Relaxed structures from a DFT study of interstitial He at the antiphase boundary on (110) in SiC (F-43m)

They can include metastable forms and reference structures, such as a clean host or a free molecule. Learned potentials proposed many of the starting structures, and made any amorphous part.

A guest at one site (C176HeSi176), relaxed in r2SCAN:
353
Lattice="6.1609 -8.7129 0 6.1609 8.7129 0 0 0 34.0665" pbc="T T T"
He 6.161 -7.42 0.673
Si 4.574 -6.295 0.672
Si 7.747 -6.295 0.672
C 6.161 -5.221 0.679
Si 1.539 -1.974 0.672
Si 4.619 -1.971 0.672
Si 7.703 -1.971 0.672
Si 10.782 -1.974 0.672
C 3.08 -0.881 0.679
C 6.161 -0.883 0.679
C 9.242 -0.881 0.679
Si 4.629 2.385 0.672
Si 7.692 2.385 0.672
C 3.103 3.492 0.679
C 6.161 3.479 0.679
C 9.219 3.492 0.679
C 6.161 7.814 0.679
Si 3.076 -4.14 2.231
Si 6.161 -4.143 2.224
Si 9.245 -4.14 2.231
C 4.618 -3.057 2.209
C 7.703 -3.057 2.209
Si 3.083 0.209 2.228
Si 6.161 0.208 2.223
Si 9.238 0.209 2.228
C 1.553 1.298 2.22
C 4.623 1.298 2.207
C 7.698 1.298 2.207
C 10.768 1.298 2.22
Si 6.161 4.567 2.226
C 4.622 5.656 2.212
C 7.7 5.656 2.212
Si 6.161 -8.536 2.273
Si 4.617 -6.328 3.746
Si 7.704 -6.328 3.746
Si 1.545 -1.976 3.75
Si 4.621 -1.971 3.744
Si 7.701 -1.971 3.744
Si 10.776 -1.976 3.75
Si 4.621 2.386 3.742
Si 7.7 2.386 3.742
C 6.161 -5.241 3.778
C 3.081 -0.886 3.781
C 6.161 -0.884 3.778
C 9.24 -0.886 3.781
C 3.082 3.475 3.78
C 6.161 3.473 3.778
C 9.239 3.475 3.78
C 6.161 7.815 3.804
Si 6.16 -8.499 5.344
Si 3.081 -4.146 5.333
Si 6.161 -4.146 5.33
Si 9.24 -4.146 5.333
C 4.621 -3.063 5.257
C 7.7 -3.063 5.257
Si 3.08 0.212 5.332
Si 6.161 0.212 5.33
Si 9.241 0.212 5.332
C 1.539 1.294 5.261
C 4.62 1.294 5.255
C 7.701 1.294 5.255
C 10.782 1.294 5.261
Si 6.161 4.567 5.333
C 4.619 5.647 5.261
C 7.702 5.647 5.261
Si 4.621 -6.338 6.785
Si 7.7 -6.338 6.785
Si 1.541 -1.982 6.784
Si 4.621 -1.982 6.781
Si 7.7 -1.982 6.781
Si 10.78 -1.982 6.784
Si 4.62 2.374 6.781
Si 7.701 2.374 6.781
C 6.161 -5.245 6.912
C 3.081 -0.888 6.912
C 6.16 -0.888 6.911
C 9.24 -0.888 6.912
C 3.08 3.467 6.913
C 6.16 3.467 6.912
C 9.241 3.467 6.913
C 6.16 7.824 6.918
C 6.161 -4.557 8.398
C 3.08 -0.201 8.399
C 6.161 -0.201 8.397
C 9.241 -0.201 8.399
C 3.08 4.155 8.399
C 6.16 4.155 8.398
C 9.241 4.155 8.399
C 6.16 8.511 8.402
Si 4.62 -3.463 8.528
Si 7.701 -3.464 8.528
Si 1.54 0.892 8.53
Si 4.62 0.892 8.528
Si 7.701 0.892 8.528
Si 10.781 0.892 8.53
Si 4.62 5.249 8.529
Si 7.701 5.249 8.529
Si 6.16 -5.657 9.978
Si 3.08 -1.301 9.978
Si 6.16 -1.301 9.978
Si 9.241 -1.301 9.978
Si 3.08 3.056 9.979
Si 6.16 3.055 9.978
Si 9.241 3.056 9.979
Si 6.16 7.411 9.98
C 4.62 -2.382 10.052
C 7.701 -2.382 10.052
C 1.54 1.974 10.054
C 4.62 1.974 10.052
C 7.701 1.974 10.052
C 10.781 1.974 10.054
C 4.62 6.33 10.053
C 7.701 6.33 10.053
C 6.16 -4.561 11.53
C 3.08 -0.204 11.53
C 6.16 -0.204 11.529
C 9.241 -0.205 11.53
C 3.08 4.152 11.53
C 6.16 4.152 11.53
C 9.241 4.152 11.53
C 6.16 8.508 11.531
Si 4.62 -3.474 11.565
Si 7.701 -3.474 11.565
Si 1.54 0.882 11.566
Si 4.62 0.882 11.565
Si 7.701 0.882 11.565
Si 10.781 0.882 11.566
Si 4.62 5.238 11.566
Si 7.701 5.239 11.566
Si 6.161 -5.654 13.082
C 4.62 -2.385 13.098
C 7.701 -2.385 13.098
Si 3.08 -1.298 13.082
Si 6.16 -1.297 13.081
Si 9.241 -1.298 13.082
C 1.54 1.971 13.099
C 4.62 1.971 13.098
C 7.701 1.971 13.098
C 10.781 1.971 13.099
Si 3.08 3.059 13.082
Si 6.16 3.059 13.082
Si 9.241 3.059 13.082
C 4.62 6.328 13.099
C 7.701 6.328 13.099
Si 6.16 7.415 13.082
C 6.161 -4.563 14.625
Si 4.62 -3.473 14.632
Si 7.701 -3.473 14.632
C 3.08 -0.206 14.625
C 6.161 -0.206 14.625
C 9.241 -0.206 14.625
Si 1.54 0.883 14.632
Si 4.62 0.883 14.632
Si 7.701 0.883 14.632
Si 10.781 0.883 14.632
C 3.08 4.15 14.625
C 6.161 4.15 14.625
C 9.241 4.15 14.625
Si 4.62 5.239 14.632
Si 7.701 5.239 14.632
C 6.161 8.507 14.625
Si 6.161 -5.653 16.169
C 4.62 -2.385 16.169
C 7.701 -2.385 16.169
Si 3.08 -1.297 16.169
Si 6.161 -1.297 16.168
Si 9.241 -1.297 16.169
C 1.54 1.971 16.169
C 4.62 1.971 16.168
C 7.701 1.971 16.168
C 10.781 1.971 16.169
Si 3.08 3.06 16.169
Si 6.161 3.06 16.169
Si 9.241 3.06 16.169
C 4.62 6.328 16.169
C 7.701 6.328 16.169
Si 6.161 7.416 16.169
C 6.161 -4.563 17.712
Si 4.62 -3.473 17.705
Si 7.701 -3.473 17.705
C 3.08 -0.206 17.712
C 6.161 -0.206 17.712
C 9.241 -0.206 17.712
Si 1.54 0.883 17.705
Si 4.62 0.883 17.705
Si 7.701 0.883 17.705
Si 10.781 0.883 17.705
C 3.08 4.15 17.712
C 6.161 4.15 17.712
C 9.241 4.15 17.712
Si 4.62 5.239 17.705
Si 7.701 5.239 17.705
C 6.161 8.507 17.712
C 4.62 -2.385 19.239
C 7.701 -2.385 19.239
C 1.54 1.971 19.239
C 4.62 1.971 19.239
C 7.701 1.971 19.239
C 10.781 1.971 19.239
C 4.62 6.327 19.239
C 7.701 6.327 19.239
Si 6.161 -5.654 19.255
Si 3.08 -1.298 19.255
Si 6.161 -1.298 19.255
Si 9.241 -1.298 19.255
Si 3.08 3.059 19.255
Si 6.161 3.059 19.255
Si 9.241 3.059 19.255
Si 6.161 7.415 19.255
C 6.161 -4.561 20.807
Si 4.62 -3.474 20.771
Si 7.701 -3.474 20.771
C 3.08 -0.205 20.807
C 6.161 -0.205 20.807
C 9.241 -0.205 20.807
Si 1.54 0.882 20.771
Si 4.62 0.882 20.772
Si 7.701 0.882 20.772
Si 10.781 0.882 20.771
C 3.08 4.152 20.807
C 6.161 4.152 20.807
C 9.241 4.152 20.807
Si 4.62 5.238 20.771
Si 7.701 5.238 20.771
C 6.161 8.508 20.807
C 4.62 -2.383 22.284
C 7.701 -2.383 22.284
C 1.54 1.974 22.284
C 4.62 1.974 22.284
C 7.701 1.974 22.284
C 10.781 1.974 22.284
C 4.62 6.33 22.284
C 7.701 6.33 22.284
Si 6.161 -5.657 22.359
Si 3.08 -1.301 22.359
Si 6.161 -1.301 22.359
Si 9.241 -1.301 22.359
Si 3.08 3.055 22.359
Si 6.161 3.055 22.359
Si 9.241 3.055 22.359
Si 6.161 7.412 22.358
Si 4.62 -3.464 23.809
Si 7.701 -3.464 23.809
Si 1.54 0.892 23.808
Si 4.62 0.892 23.809
Si 7.701 0.892 23.809
Si 10.781 0.892 23.808
Si 4.62 5.248 23.808
Si 7.701 5.248 23.808
C 6.161 -4.557 23.938
C 3.08 -0.201 23.938
C 6.161 -0.201 23.939
C 9.241 -0.201 23.938
C 3.08 4.155 23.938
C 6.161 4.155 23.939
C 9.241 4.155 23.938
C 6.161 8.511 23.937
C 6.161 -5.245 25.424
C 3.08 -0.889 25.424
C 6.161 -0.889 25.425
C 9.241 -0.889 25.424
C 3.08 3.468 25.424
C 6.161 3.467 25.425
C 9.241 3.468 25.424
C 6.161 7.824 25.422
Si 4.621 -6.339 25.553
Si 7.701 -6.339 25.553
Si 1.54 -1.983 25.554
Si 4.621 -1.982 25.555
Si 7.701 -1.982 25.555
Si 10.781 -1.983 25.554
Si 4.62 2.374 25.555
Si 7.701 2.374 25.555
Si 6.161 -8.502 27
Si 3.081 -4.146 27.004
Si 6.161 -4.145 27.005
Si 9.241 -4.146 27.004
Si 3.08 0.211 27.004
Si 6.161 0.211 27.005
Si 9.241 0.211 27.004
Si 6.161 4.567 27.004
C 4.621 -3.063 27.079
C 7.701 -3.063 27.079
C 1.54 1.293 27.077
C 4.62 1.293 27.079
C 7.701 1.293 27.079
C 10.782 1.293 27.077
C 4.62 5.649 27.078
C 7.701 5.649 27.078
C 6.161 7.827 28.55
Si 4.621 -6.329 28.59
Si 7.701 -6.329 28.59
C 6.161 -5.242 28.556
Si 1.541 -1.972 28.59
Si 4.621 -1.972 28.593
Si 7.701 -1.972 28.593
Si 10.781 -1.972 28.59
C 3.08 -0.885 28.556
C 6.161 -0.885 28.558
C 9.241 -0.885 28.556
Si 4.62 2.384 28.593
Si 7.701 2.384 28.593
C 3.08 3.471 28.555
C 6.161 3.471 28.556
C 9.242 3.471 28.555
Si 6.161 -8.503 30.096
Si 3.081 -4.149 30.107
Si 6.161 -4.15 30.11
Si 9.24 -4.149 30.107
C 4.621 -3.061 30.126
C 7.7 -3.061 30.125
Si 3.08 0.208 30.108
Si 6.161 0.208 30.11
Si 9.241 0.208 30.108
C 1.54 1.296 30.121
C 4.62 1.296 30.127
C 7.701 1.296 30.127
C 10.782 1.296 30.121
Si 6.161 4.563 30.108
C 4.619 5.65 30.121
C 7.702 5.65 30.121
C 6.161 7.816 31.628
Si 4.618 -6.329 31.657
Si 7.704 -6.329 31.657
C 6.161 -5.239 31.655
Si 1.545 -1.978 31.653
Si 4.621 -1.972 31.66
Si 7.701 -1.973 31.66
Si 10.777 -1.978 31.653
C 3.081 -0.884 31.651
C 6.161 -0.882 31.655
C 9.24 -0.884 31.651
Si 4.621 2.385 31.661
Si 7.701 2.385 31.661
C 3.082 3.476 31.652
C 6.161 3.475 31.654
C 9.24 3.476 31.652
Si 6.161 -8.538 33.151
Si 3.076 -4.142 33.193
Si 6.161 -4.144 33.2
Si 9.245 -4.142 33.193
C 4.619 -3.057 33.198
C 7.703 -3.057 33.198
Si 3.083 0.208 33.196
Si 6.161 0.207 33.2
Si 9.238 0.208 33.196
C 1.553 1.297 33.187
C 4.623 1.297 33.2
C 7.698 1.298 33.2
C 10.769 1.297 33.187
Si 6.161 4.566 33.197
C 4.622 5.656 33.195
C 7.7 5.656 33.195
